Relaxed point defects in Ba3Sc2Zn2As2O5 (I4/mmm)

Each is one defect in a periodic cell, named by the atoms that it adds and removes. Nearby atoms may have rearranged, and its site needn't be the most stable one. Unless it was free, the lattice is the bulk crystal's, which may come from another functional.

Sc in place of one As atom (As17Ba27O45Sc19Zn18, charge +1, atomic moments summing to 0.5 μB), loosely relaxed in r2SCAN:
126
Lattice="12.5574 0 0 0 12.5574 0 6.2787 6.2787 14.2506" pbc="T T T"
Ba 2.088 2.087 0.007
Ba 10.469 2.087 0.008
Ba 6.279 6.278 0.027
Ba 2.087 10.469 0.008
Ba 10.47 10.469 0.008
Sc 4.18 4.18 1.975
Sc 8.38 4.18 1.975
Sc 12.558 4.183 1.976
Sc 4.18 8.379 1.975
Sc 8.38 8.379 1.976
Sc 12.559 8.375 1.976
Sc 4.183 12.558 1.976
Sc 8.375 12.558 1.976
Sc 12.558 12.558 1.97
O 4.185 2.092 2.244
O 8.376 2.093 2.244
O 2.093 4.183 2.244
O 6.28 4.19 2.225
O 10.467 4.183 2.245
O 4.192 6.28 2.225
O 8.371 6.28 2.227
O 12.56 6.279 2.228
O 2.093 8.375 2.244
O 6.28 8.37 2.227
O 10.468 8.375 2.244
O 4.185 10.467 2.245
O 8.377 10.467 2.245
O 6.28 12.559 2.228
O 12.559 2.091 2.256
O 12.559 10.467 2.256
O 2.092 12.558 2.254
O 10.467 12.558 2.256
Ba 6.278 2.118 3.929
Ba 2.118 6.278 3.928
Ba 6.28 6.28 3.942
Ba 10.443 6.28 3.928
Ba 6.28 10.444 3.928
Ba 2.095 2.094 3.959
Ba 10.465 2.093 3.959
Ba 2.094 10.466 3.959
Ba 10.465 10.465 3.961
As 4.194 4.196 5.624
As 8.366 4.194 5.625
As 12.561 4.286 5.562
As 12.558 8.271 5.563
As 4.194 8.366 5.624
As 8.366 8.366 5.626
As 4.286 12.561 5.562
As 8.271 12.56 5.563
Sc 12.554 12.553 6.574
Zn 6.282 4.197 7.122
Zn 10.441 4.237 7.084
Zn 14.686 4.239 7.088
Zn 4.198 6.282 7.122
Zn 8.359 6.278 7.117
Zn 12.553 6.278 7.117
Zn 10.436 8.312 7.089
Zn 14.683 8.315 7.085
Zn 6.278 8.358 7.117
Zn 4.238 10.441 7.083
Zn 8.313 10.437 7.088
Zn 6.277 12.552 7.116
Zn 4.239 14.688 7.088
Zn 8.316 14.684 7.086
Zn 12.561 10.024 7.179
Zn 10.025 12.561 7.179
Zn 15.084 12.564 7.175
Zn 12.563 15.083 7.175
As 10.489 10.489 8.511
As 14.623 10.494 8.508
As 10.494 14.623 8.509
As 14.624 14.624 8.516
As 6.278 6.278 8.602
As 10.469 6.275 8.592
As 14.643 6.278 8.592
As 6.275 10.468 8.591
As 6.278 14.643 8.592
Ba 8.375 8.374 10.279
Ba 12.556 8.365 10.311
Ba 16.739 8.373 10.281
Ba 8.365 12.556 10.311
Ba 12.556 12.556 10.34
Ba 16.747 12.556 10.311
Ba 8.373 16.739 10.281
Ba 12.556 16.746 10.311
Ba 16.739 16.738 10.282
O 8.371 6.278 11.978
O 12.556 6.277 11.999
O 16.741 6.278 11.978
O 6.276 8.371 11.978
O 10.461 8.372 11.984
O 14.65 8.372 11.984
O 8.372 10.462 11.984
O 12.556 10.461 11.999
O 16.74 10.462 11.985
O 6.276 12.556 11.999
O 10.46 12.556 11.999
O 14.651 12.556 11.999
O 8.372 14.65 11.984
O 12.556 14.652 11.999
O 16.74 14.651 11.986
O 6.276 16.741 11.978
O 10.461 16.74 11.985
O 14.65 16.74 11.986
Sc 6.277 6.278 12.253
Sc 10.457 6.277 12.265
Sc 14.656 6.278 12.266
Sc 6.278 10.456 12.265
Sc 10.46 10.46 12.278
Sc 14.653 10.46 12.279
Sc 6.278 14.656 12.265
Sc 10.46 14.653 12.278
Sc 14.653 14.653 12.279
O 6.278 6.278 14.235
O 10.453 6.278 14.243
O 14.661 6.278 14.244
Ba 12.557 8.365 14.248
O 6.279 10.453 14.243
O 10.454 10.454 14.247
O 14.661 10.454 14.248
Ba 8.365 12.558 14.248
Ba 16.75 12.558 14.249
O 6.279 14.66 14.244
O 10.454 14.661 14.248
O 14.66 14.66 14.249
Ba 12.557 16.75 14.248

Sc in place of one As atom (As17Ba27O45Sc19Zn18, charge +5, atomic moments summing to 0.4 μB), loosely relaxed in r2SCAN:
126
Lattice="12.5574 0 0 0 12.5574 0 6.2787 6.2787 14.2506" pbc="T T T"
Ba 6.278 2.077 0.013
O 4.135 4.133 0.032
O 8.424 4.135 0.033
Ba 2.076 6.278 0.012
Ba 10.481 6.279 0.013
O 4.135 8.423 0.032
O 8.423 8.421 0.033
Ba 6.279 10.481 0.012
Ba 10.477 10.477 0
Ba 6.278 6.279 0.182
Sc 12.557 12.557 1.915
Sc 4.169 4.168 1.992
Sc 8.389 4.168 1.993
Sc 12.558 4.181 1.972
Sc 4.169 8.388 1.993
Sc 8.389 8.389 1.993
Sc 12.558 8.376 1.973
Sc 4.181 12.557 1.972
Sc 8.377 12.557 1.973
O 6.28 4.193 2.224
O 4.195 6.279 2.224
O 8.365 6.279 2.224
O 12.56 6.279 2.205
O 6.28 8.363 2.224
O 6.279 12.558 2.205
O 4.171 2.086 2.269
O 8.388 2.086 2.27
O 12.558 2.07 2.298
O 2.086 4.169 2.269
O 10.473 4.17 2.27
O 2.086 8.387 2.27
O 10.473 8.387 2.27
O 4.172 10.472 2.269
O 8.388 10.472 2.27
O 12.558 10.486 2.296
O 2.071 12.557 2.297
O 10.486 12.556 2.296
Ba 2.1 2.099 3.924
Ba 6.279 2.128 3.882
Ba 10.459 2.099 3.922
Ba 2.128 6.278 3.882
Ba 6.278 6.277 3.936
Ba 10.429 6.277 3.881
Ba 6.278 10.429 3.881
Ba 2.1 10.459 3.922
Ba 10.459 10.459 3.923
As 12.555 4.339 5.48
As 12.55 8.22 5.476
As 8.22 12.549 5.476
As 4.34 12.555 5.48
As 4.191 4.191 5.623
As 8.363 4.191 5.625
As 4.191 8.363 5.624
As 8.361 8.362 5.621
Zn 10.423 4.334 7
Zn 14.682 4.335 6.998
Zn 10.42 8.233 7.002
Zn 14.681 8.233 6.998
Zn 12.561 9.935 7.029
Zn 4.334 10.423 7
Zn 8.233 10.42 7.003
Zn 9.934 12.561 7.028
Zn 15.168 12.561 7.017
Zn 4.335 14.681 6.998
Zn 8.233 14.681 6.998
Zn 12.562 15.168 7.017
Zn 6.281 4.238 7.129
Zn 4.239 6.281 7.129
Zn 8.317 6.284 7.135
Zn 6.284 8.317 7.135
Zn 12.56 6.289 7.165
Zn 6.289 12.559 7.165
Sc 12.556 12.557 7.921
As 10.605 10.605 8.362
As 14.514 10.607 8.357
As 10.608 14.513 8.357
As 14.515 14.514 8.358
As 6.278 6.277 8.631
As 10.472 6.281 8.592
As 14.645 6.282 8.591
As 6.281 10.471 8.592
As 6.282 14.645 8.591
Ba 8.373 8.372 10.286
Ba 12.558 8.372 10.346
Ba 16.739 8.373 10.284
Ba 8.373 12.557 10.346
Ba 16.739 12.557 10.344
Ba 8.374 16.739 10.284
Ba 12.557 16.739 10.344
Ba 16.738 16.738 10.284
Ba 12.556 12.555 10.766
O 8.373 6.277 11.947
O 16.74 6.278 11.947
O 6.276 8.373 11.948
O 6.277 16.739 11.946
O 12.557 6.277 11.98
O 10.457 8.374 11.956
O 14.654 8.375 11.958
O 8.374 10.458 11.956
O 16.738 10.459 11.957
O 6.277 12.556 11.98
O 8.375 14.655 11.958
O 16.738 14.655 11.96
O 10.458 16.737 11.956
O 14.654 16.737 11.961
O 12.556 10.426 12.091
O 10.425 12.555 12.091
O 14.685 12.555 12.09
O 12.556 14.685 12.089
Sc 6.277 6.277 12.219
Sc 10.452 6.278 12.265
Sc 14.662 6.278 12.267
Sc 10.428 10.428 12.345
Sc 14.683 10.429 12.345
Sc 6.278 10.452 12.266
Sc 6.278 14.661 12.267
Sc 10.43 14.683 12.345
Sc 14.683 14.683 12.345
O 6.278 6.277 14.207
O 10.432 6.278 14.242
O 14.683 6.278 14.243
Ba 8.358 8.357 14.249
Ba 16.756 8.358 14.249
O 6.279 10.431 14.242
O 6.28 14.682 14.243
Ba 8.358 16.755 14.249

Sc in place of one As atom (As17Ba27O45Sc19Zn18, charge -1, atomic moments summing to 1.7 μB), relaxed in r2SCAN:
126
Lattice="12.5574 0 0 0 12.5574 0 6.2787 6.2787 14.2506" pbc="T T T"
O 0.007 0.013 -0.001
O 4.217 0.041 0.002
Ba 2.086 2.086 0.021
Ba 10.471 2.098 -0.001
O 0.043 4.217 0.003
O 4.181 4.182 0.008
Ba 2.097 10.47 0.004
Sc 8.326 8.326 1.927
Sc 12.574 8.351 1.935
Sc 8.352 12.574 1.936
Sc 4.18 4.179 2.001
Sc 8.364 4.191 1.952
Sc 12.573 4.197 1.983
Sc 4.192 8.365 1.952
Sc 12.543 12.544 1.998
Sc 4.196 12.573 1.981
O 12.545 10.43 2.145
O 8.365 2.097 2.206
O 12.554 2.101 2.218
O 10.465 4.209 2.209
O 10.444 8.327 2.171
O 2.096 8.362 2.205
O 8.329 10.444 2.167
O 4.212 10.465 2.213
O 10.43 12.548 2.151
O 2.1 12.553 2.217
O 4.187 2.092 2.279
O 2.092 4.186 2.278
O 6.278 4.178 2.251
O 4.181 6.278 2.25
O 8.357 6.268 2.25
O 12.565 6.282 2.28
O 6.269 8.354 2.251
O 6.283 12.565 2.278
Ba 10.357 10.362 3.698
Ba 10.466 2.142 3.922
Ba 2.137 10.465 3.916
Ba 2.06 2.062 3.992
Ba 6.295 2.089 3.985
Ba 2.089 6.291 3.983
Ba 6.269 6.265 3.97
Ba 10.467 6.275 3.962
Ba 6.283 10.468 3.96
As 4.17 4.17 5.644
As 8.37 8.371 5.621
As 8.391 4.176 5.672
As 12.53 4.228 5.677
As 4.178 8.391 5.668
As 12.564 8.578 5.662
Sc 11.896 11.895 5.7
As 4.235 12.529 5.676
As 8.586 12.567 5.666
Zn 14.394 12.464 6.891
Zn 12.483 14.383 6.893
Zn 14.594 4.121 7.131
Zn 6.265 4.175 7.107
Zn 4.175 6.264 7.105
Zn 8.396 6.286 7.115
Zn 12.546 6.339 7.103
Zn 6.285 8.396 7.115
Zn 10.477 8.469 7.082
Zn 8.471 10.48 7.08
Zn 6.341 12.547 7.102
Zn 4.121 14.594 7.131
Zn 10.497 4.195 7.185
Zn 14.705 8.357 7.203
Zn 4.2 10.494 7.185
Zn 8.358 14.704 7.211
Zn 12.985 10.398 7.472
Zn 10.415 12.994 7.476
As 10.579 10.581 8.52
As 14.59 14.594 8.535
As 14.648 6.248 8.588
As 6.285 6.287 8.574
As 10.471 6.363 8.582
As 6.364 10.473 8.582
As 6.244 14.647 8.589
As 14.88 10.331 8.883
As 10.325 14.88 8.892
Ba 12.571 12.57 10.247
Ba 16.828 8.306 10.322
Ba 8.4 8.401 10.275
Ba 12.573 8.369 10.299
Ba 8.37 12.574 10.298
Ba 16.765 12.564 10.261
Ba 16.736 16.738 10.256
Ba 8.306 16.828 10.318
Ba 12.567 16.767 10.263
O 8.378 6.312 12.03
O 12.559 6.284 11.987
O 16.75 6.26 12.026
O 6.312 8.38 12.028
O 10.474 8.391 11.987
O 14.668 8.356 12.033
O 8.39 10.477 11.987
O 12.565 10.471 12.009
O 16.776 10.46 12.039
O 6.284 12.559 11.984
O 10.469 12.566 12.01
O 14.661 12.556 11.975
O 8.355 14.671 12.037
O 12.557 14.663 11.975
O 16.74 14.659 11.98
O 14.658 16.74 11.983
O 6.259 16.751 12.029
O 10.457 16.777 12.038
Sc 14.676 10.455 12.22
Sc 14.641 14.64 12.23
Sc 10.454 14.678 12.219
Sc 6.289 6.292 12.29
Sc 10.472 6.297 12.274
Sc 14.646 6.281 12.252
Sc 6.297 10.473 12.275
Sc 10.474 10.475 12.271
Sc 6.28 14.645 12.252
O 14.605 6.275 14.222
Ba 12.565 8.395 14.235
O 14.643 10.481 14.223
Ba 12.542 12.545 14.184
Ba 16.741 12.546 14.215
Ba 8.396 12.569 14.233
O 6.271 14.599 14.222
O 10.481 14.646 14.222
O 14.614 14.613 14.21
Ba 12.546 16.74 14.216
Ba 16.749 16.746 14.163

Sc in place of one Ba atom (As18Ba26O45Sc19Zn18, charge +1), relaxed in r2SCAN:
126
Lattice="12.5574 0 0 0 12.5574 0 6.2787 6.2787 14.2506" pbc="T T T"
Ba 6.28 2.063 0.045
Ba 2.063 6.278 0.046
Ba 10.496 6.278 0.045
Ba 6.279 10.495 0.045
Ba 6.279 6.28 0.223
Sc 4.184 4.183 1.975
Sc 8.377 4.183 1.974
Sc 12.559 4.18 1.974
Sc 4.184 8.376 1.974
Sc 8.376 8.375 1.973
Sc 12.559 8.379 1.973
Sc 4.181 12.558 1.974
Sc 8.38 12.558 1.973
Sc 12.559 12.558 1.969
O 4.192 2.097 2.223
O 8.371 2.097 2.222
O 12.56 2.094 2.228
O 2.098 4.19 2.223
O 10.463 4.19 2.223
O 12.56 6.28 2.221
O 2.098 8.368 2.223
O 10.462 8.367 2.22
O 4.192 10.462 2.223
O 8.37 10.462 2.22
O 12.56 10.465 2.228
O 2.095 12.558 2.228
O 6.28 12.559 2.22
O 10.466 12.558 2.228
O 6.281 4.195 2.255
O 4.198 6.28 2.256
O 8.365 6.279 2.253
O 6.28 8.362 2.254
Ba 2.093 2.092 3.961
Ba 6.281 2.092 3.972
Ba 10.466 2.093 3.961
Ba 2.092 6.28 3.972
Ba 6.281 6.279 4.011
Ba 10.469 6.279 3.971
Ba 2.093 10.466 3.961
Ba 6.28 10.469 3.971
Ba 10.466 10.466 3.96
As 12.559 4.178 5.647
As 12.561 8.377 5.65
As 4.178 12.558 5.647
As 8.378 12.56 5.65
As 12.554 12.554 5.618
As 4.18 4.179 5.657
As 8.384 4.182 5.662
As 4.183 8.383 5.661
As 8.383 8.381 5.66
Zn 6.281 4.178 7.127
Zn 10.482 4.153 7.138
Zn 14.639 4.161 7.134
Zn 4.179 6.28 7.128
Zn 8.377 6.284 7.132
Zn 12.553 6.278 7.12
Zn 6.284 8.377 7.132
Zn 10.479 8.391 7.14
Zn 14.644 8.396 7.139
Zn 4.156 10.481 7.137
Zn 8.393 10.479 7.14
Zn 12.555 10.493 7.143
Zn 6.278 12.552 7.119
Zn 10.494 12.553 7.143
Zn 14.612 12.554 7.14
Zn 4.163 14.637 7.134
Zn 8.399 14.641 7.139
Zn 12.556 14.611 7.14
As 6.277 6.276 8.607
As 10.465 6.273 8.608
As 14.647 6.277 8.605
As 6.275 10.464 8.608
As 10.498 10.496 8.635
As 14.61 10.501 8.634
As 6.28 14.645 8.605
As 10.504 14.607 8.637
As 14.614 14.613 8.63
Ba 12.556 8.388 10.235
Ba 8.389 12.555 10.235
Ba 16.723 12.557 10.235
Ba 12.557 16.722 10.234
Ba 8.376 8.375 10.271
Ba 16.737 8.375 10.271
Ba 8.376 16.736 10.27
Ba 16.737 16.736 10.269
Sc 12.557 12.555 10.994
O 12.557 10.654 11.82
O 10.655 12.556 11.819
O 14.459 12.556 11.82
O 12.557 14.457 11.819
O 8.384 6.277 11.99
O 12.557 6.277 11.976
O 16.729 6.277 11.991
O 6.277 8.383 11.99
O 10.507 8.398 12.012
O 14.603 8.398 12.012
O 8.399 10.508 12.012
O 16.714 10.508 12.011
O 6.277 12.556 11.977
O 8.399 14.604 12.012
O 16.714 14.604 12.012
O 6.276 16.728 11.99
O 10.507 16.713 12.01
O 14.603 16.713 12.011
Sc 6.278 6.277 12.246
Sc 10.456 10.455 12.24
Sc 14.658 10.455 12.239
Sc 10.455 14.658 12.239
Sc 14.658 14.658 12.239
Sc 10.484 6.277 12.253
Sc 14.63 6.277 12.253
Sc 6.278 10.483 12.253
Sc 6.278 14.63 12.254
O 6.279 6.278 14.23
O 10.473 6.278 14.236
O 14.642 6.278 14.235
Ba 8.365 8.364 14.245
Ba 16.751 8.364 14.243
O 6.279 10.472 14.236
O 10.513 10.513 14.225
O 14.602 10.512 14.224
O 6.279 14.641 14.236
O 10.511 14.603 14.224
O 14.602 14.602 14.223
Ba 8.365 16.75 14.245
Ba 16.75 16.749 14.244

Sc in place of one Zn atom (As18Ba27O45Sc19Zn17, charge +1), relaxed in r2SCAN:
126
Lattice="12.5574 0 0 0 12.5574 0 6.2787 6.2787 14.2506" pbc="T T T"
Ba 6.278 6.277 -0.001
Ba 6.278 10.466 -0.001
Sc 4.189 4.192 1.965
Sc 8.372 4.192 1.966
Sc 12.559 4.188 1.964
Sc 4.189 8.373 1.964
Sc 8.37 8.373 1.964
Sc 12.559 8.373 1.966
Sc 4.188 12.554 1.965
Sc 8.372 12.554 1.967
Sc 12.559 12.558 1.965
O 4.194 2.094 2.228
O 8.37 2.095 2.229
O 2.094 4.191 2.247
O 6.28 4.191 2.234
O 10.467 4.19 2.246
O 4.189 6.281 2.235
O 8.373 6.281 2.235
O 12.56 6.28 2.237
O 2.095 8.373 2.234
O 6.279 8.373 2.232
O 10.465 8.372 2.233
O 4.189 10.465 2.235
O 8.373 10.465 2.235
O 12.56 10.467 2.238
O 2.094 12.556 2.247
O 6.28 12.555 2.234
O 10.467 12.555 2.248
O 12.56 2.094 2.254
Ba 2.121 2.095 3.905
Ba 6.279 2.095 3.932
Ba 10.442 2.095 3.905
Ba 2.098 6.293 3.938
Ba 6.28 6.287 3.947
Ba 10.462 6.293 3.937
Ba 2.098 10.452 3.937
Ba 6.279 10.457 3.946
Ba 10.462 10.451 3.937
As 4.191 4.19 5.635
As 8.368 4.188 5.633
As 4.185 8.375 5.64
As 8.37 8.37 5.638
As 12.559 8.374 5.634
As 4.186 12.552 5.631
As 8.366 12.552 5.626
As 12.559 4.226 5.657
As 12.557 12.521 5.652
Zn 6.282 4.195 7.123
Zn 10.417 4.234 7.118
Zn 14.699 4.238 7.118
Zn 4.197 6.291 7.124
Zn 8.359 6.286 7.119
Zn 12.559 6.346 7.148
Zn 6.278 8.367 7.118
Zn 10.455 8.365 7.113
Zn 14.66 8.37 7.119
Zn 12.559 10.408 7.147
Zn 4.19 10.458 7.121
Zn 8.358 10.455 7.116
Zn 6.278 12.541 7.115
Zn 10.413 12.511 7.115
Zn 14.692 12.511 7.118
Zn 4.241 14.644 7.076
Zn 8.309 14.645 7.07
Sc 12.559 14.651 7.121
As 6.279 6.28 8.604
As 10.463 6.282 8.602
As 14.651 6.284 8.606
As 6.277 10.46 8.599
As 10.463 10.459 8.597
As 14.649 10.459 8.605
As 6.279 14.646 8.59
As 10.422 14.649 8.574
As 14.691 14.649 8.577
Ba 8.368 8.371 10.28
Ba 12.555 8.371 10.291
Ba 16.744 8.371 10.282
Ba 12.555 12.53 10.319
Ba 8.362 12.552 10.29
Ba 16.752 12.552 10.293
Ba 8.362 16.745 10.292
Ba 16.752 16.746 10.293
Ba 12.555 16.767 10.319
O 8.369 6.279 11.991
O 12.556 6.283 11.996
O 16.743 6.28 11.992
O 6.276 8.37 11.991
O 10.459 8.37 11.992
O 14.65 8.37 11.992
O 8.369 10.462 11.991
O 12.556 10.458 11.997
O 16.743 10.462 11.993
O 6.277 12.556 11.991
O 10.46 12.557 11.979
O 14.649 12.557 11.979
O 8.37 14.649 11.988
O 12.556 14.65 11.972
O 16.742 14.65 11.989
O 6.277 16.742 11.992
O 10.461 16.742 11.981
O 14.65 16.742 11.98
Sc 6.277 6.279 12.259
Sc 10.458 6.28 12.261
Sc 14.654 6.28 12.261
Sc 6.278 10.462 12.259
Sc 10.458 10.462 12.26
Sc 14.654 10.462 12.261
Sc 6.278 14.649 12.262
Sc 10.462 14.649 12.258
Sc 14.651 14.649 12.258
O 6.278 6.283 14.239
O 10.458 6.273 14.238
Ba 8.373 8.372 14.227
Ba 12.558 8.372 14.238
Ba 16.742 8.372 14.227
O 6.279 10.459 14.239
O 10.458 10.471 14.238
O 14.656 10.471 14.239
Ba 8.369 12.559 14.237
Ba 16.746 12.558 14.237
O 10.467 14.65 14.234
O 14.646 14.65 14.234
O 6.279 14.65 14.239
Ba 8.369 16.742 14.238
Ba 16.745 16.742 14.238
O 14.656 18.83 14.239

One O vacancy (As36Ba54O89Sc36Zn36, charge +2), relaxed in r2SCAN:
251
Lattice="12.5574 12.5574 0 10.4645 2.0929 14.2506 16.7432 -8.3716 0" pbc="T T T"
O 16.743 -8.27 0.046
O 16.745 -4.284 0.047
O 8.372 -4.183 0.009
O 12.596 -4.189 0.017
O 20.891 -4.191 0.016
Ba 6.284 -2.093 0.006
Ba 10.459 -2.092 0.006
O 4.146 0.002 0.016
O 8.37 -0.006 0.007
O 12.569 -0.009 0
O 20.924 -0.005 0.005
O 25.117 0.005 0.003
Ba 6.294 2.088 0.002
Ba 10.462 2.09 0.001
Ba 23.018 2.097 0.008
O 8.363 4.177 0.004
O 16.748 4.19 0
O 20.936 4.194 0.007
O 25.15 4.194 0.018
Ba 6.284 6.274 0.005
Ba 18.837 6.283 0.008
Ba 23.008 6.283 0.007
O 16.732 8.381 0.002
Sc 12.571 -4.202 1.996
Sc 20.917 -4.204 1.995
Sc 16.746 -3.955 1.991
Sc 4.172 0.015 1.995
Sc 8.371 -0.006 1.986
Sc 12.568 0.001 1.984
Sc 20.924 0.007 1.987
Sc 25.121 -0.008 1.985
Sc 16.747 0.073 1.975
Sc 29.299 3.955 1.989
Sc 8.368 4.18 1.983
Sc 12.555 4.17 1.979
Sc 16.746 4.201 1.982
Sc 20.933 4.192 1.988
Sc 25.127 4.204 1.997
Sc 12.555 8.298 1.972
Sc 16.733 8.372 1.985
Sc 20.93 8.378 1.988
O 16.748 -2.035 2.215
O 6.255 -0.006 2.233
O 10.474 -0.019 2.241
O 23.022 0 2.246
O 12.558 2.083 2.247
O 20.937 2.096 2.246
O 6.254 4.184 2.236
O 10.458 4.175 2.243
O 14.651 4.186 2.241
O 18.844 4.197 2.246
O 23.047 4.188 2.238
O 8.364 6.275 2.245
O 16.745 6.289 2.248
O 18.827 8.391 2.243
O 23.046 8.378 2.235
O 12.554 10.406 2.213
O 14.76 -4.343 2.313
O 18.732 -4.342 2.314
O 8.372 -2.093 2.26
O 12.622 -2.118 2.256
O 20.875 -2.115 2.255
O 14.661 0.011 2.258
O 18.834 0.014 2.261
O 4.186 2.091 2.289
O 8.366 2.085 2.251
O 16.749 2.118 2.258
O 25.17 2.114 2.253
O 27.313 4.342 2.313
O 12.553 6.253 2.255
O 20.937 6.287 2.254
O 25.116 6.28 2.291
O 10.467 8.358 2.258
O 14.64 8.361 2.259
O 16.679 10.49 2.258
O 14.542 12.715 2.313
Ba 10.471 -2.093 3.961
Ba 14.63 -2.063 3.999
Ba 18.862 -2.064 4
Ba 23.019 -2.095 3.96
Ba 6.297 2.089 3.97
Ba 10.466 2.086 3.961
Ba 14.646 2.106 3.968
Ba 18.844 2.111 3.969
Ba 23.026 2.094 3.959
Ba 27.184 2.063 3.998
Ba 10.457 6.259 3.966
Ba 14.653 6.265 3.967
Ba 18.835 6.287 3.962
Ba 23.004 6.283 3.973
Ba 14.67 10.436 4
Ba 18.829 10.465 3.962
Ba 18.941 -6.279 4.127
Ba 27.108 6.278 4.125
As 16.75 -4.196 5.612
As 8.372 -0.005 5.649
As 16.743 0.004 5.649
As 29.303 4.195 5.617
As 12.555 8.366 5.647
As 20.952 -4.178 5.67
As 12.553 0.001 5.656
As 20.934 0.004 5.654
As 25.111 -0.004 5.65
As 8.37 4.185 5.652
As 12.557 4.184 5.653
As 16.747 4.187 5.651
As 20.93 4.184 5.65
As 25.098 4.173 5.664
As 16.743 8.367 5.659
As 20.926 8.375 5.653
As 25.102 8.382 5.666
As 16.764 12.548 5.671
Zn 18.845 -4.171 7.127
Zn 23.042 -4.183 7.15
Zn 12.546 -2.084 7.148
Zn 16.741 -2.085 7.122
Zn 20.939 -2.078 7.145
Zn 25.119 -2.092 7.128
Zn 10.456 -0.004 7.133
Zn 14.645 0.007 7.134
Zn 18.836 0.011 7.132
Zn 23.027 0.006 7.136
Zn 27.206 -0.008 7.128
Zn 8.373 2.089 7.127
Zn 12.558 2.097 7.133
Zn 16.749 2.102 7.134
Zn 20.925 2.092 7.136
Zn 25.105 2.079 7.145
Zn 29.301 2.083 7.121
Zn 10.464 4.184 7.126
Zn 14.656 4.189 7.128
Zn 18.841 4.192 7.129
Zn 23.004 4.181 7.142
Zn 27.207 4.177 7.126
Zn 31.399 4.18 7.131
Zn 12.553 6.268 7.136
Zn 16.741 6.272 7.138
Zn 20.925 6.28 7.128
Zn 29.309 6.284 7.12
Zn 14.644 8.36 7.134
Zn 18.836 8.372 7.138
Zn 23.012 8.378 7.142
Zn 27.215 8.384 7.126
Zn 16.753 10.451 7.148
Zn 20.928 10.464 7.132
Zn 18.856 12.56 7.145
Zn 20.952 -6.28 7.16
Zn 25.098 6.278 7.15
As 23.03 -6.276 8.622
As 14.654 -2.093 8.598
As 18.833 -2.091 8.596
As 23.027 -2.087 8.615
As 27.206 -2.092 8.606
As 10.462 2.092 8.605
As 14.651 2.095 8.608
As 18.835 2.097 8.61
As 23.018 2.092 8.617
As 27.212 2.093 8.595
As 31.389 2.095 8.598
As 14.646 6.278 8.613
As 18.834 6.28 8.611
As 23.016 6.28 8.611
As 27.215 6.279 8.585
As 31.394 6.284 8.592
As 18.839 10.468 8.618
As 23.017 10.468 8.618
Ba 20.93 -4.181 10.3
Ba 25.119 -4.183 10.282
Ba 12.552 0.001 10.288
Ba 16.743 -0.001 10.295
Ba 20.927 0.002 10.298
Ba 25.122 0.002 10.292
Ba 29.295 0.001 10.29
Ba 12.555 4.184 10.279
Ba 16.74 4.183 10.298
Ba 20.921 4.184 10.295
Ba 25.116 4.187 10.291
Ba 29.305 4.19 10.293
Ba 33.487 4.188 10.296
Ba 16.739 8.371 10.294
Ba 20.924 8.371 10.294
Ba 25.117 8.371 10.292
Ba 29.306 8.372 10.296
Ba 20.934 12.558 10.293
O 25.118 -6.277 12.021
O 23.035 -4.184 12.027
O 27.208 -4.185 12
O 16.744 -2.094 12.009
O 20.934 -2.091 12.02
O 25.12 -2.092 12.02
O 29.296 -2.094 12.018
O 14.64 -0.003 12.015
O 18.834 -0.002 12.006
O 23.031 0.002 12.017
O 31.384 0.003 12.02
O 12.552 2.092 12.018
O 16.736 2.09 12.021
O 20.927 2.091 12.011
O 25.116 2.088 12.012
O 29.303 2.089 12.013
O 33.484 2.094 12.003
O 14.635 4.184 12.028
O 18.827 4.181 12.009
O 23.021 4.186 12.001
O 27.211 4.192 11.991
O 31.396 4.192 12.01
O 35.585 4.185 12.022
O 16.734 6.277 12.017
O 20.924 6.277 12.009
O 25.116 6.278 12.006
O 29.305 6.28 12.008
O 33.492 6.281 12.016
O 18.829 8.367 12.011
O 23.02 8.366 11.993
O 27.208 8.371 12.001
O 31.399 8.375 12.007
O 20.925 10.47 12.017
O 25.116 10.47 12.011
O 27.21 -0.003 12.056
O 23.021 12.563 12.057
Sc 18.835 -2.091 12.278
Sc 23.019 -2.085 12.276
Sc 27.209 -2.1 12.296
Sc 10.464 2.101 12.296
Sc 14.653 2.085 12.275
Sc 18.835 2.09 12.275
Sc 23.014 2.103 12.264
Sc 27.21 2.112 12.27
Sc 31.401 2.105 12.269
Sc 14.653 6.284 12.275
Sc 18.832 6.272 12.271
Sc 23.019 6.276 12.265
Sc 27.211 6.281 12.27
Sc 31.395 6.286 12.276
Sc 35.575 6.275 12.276
Sc 23.021 10.447 12.265
Sc 18.826 10.454 12.266
Sc 27.215 10.454 12.266
Ba 25.044 -4.185 14.16
Ba 25.078 0.064 14.187
Ba 29.341 0.065 14.188
O 27.211 2.133 14.249
Ba 12.629 4.184 14.159
Ba 25.107 4.209 14.241
Ba 29.312 4.214 14.247
O 23.02 6.273 14.248
Ba 20.918 8.343 14.24
Ba 25.12 8.348 14.24
O 23.021 10.425 14.246
Ba 20.889 12.492 14.186
Ba 25.15 12.493 14.185
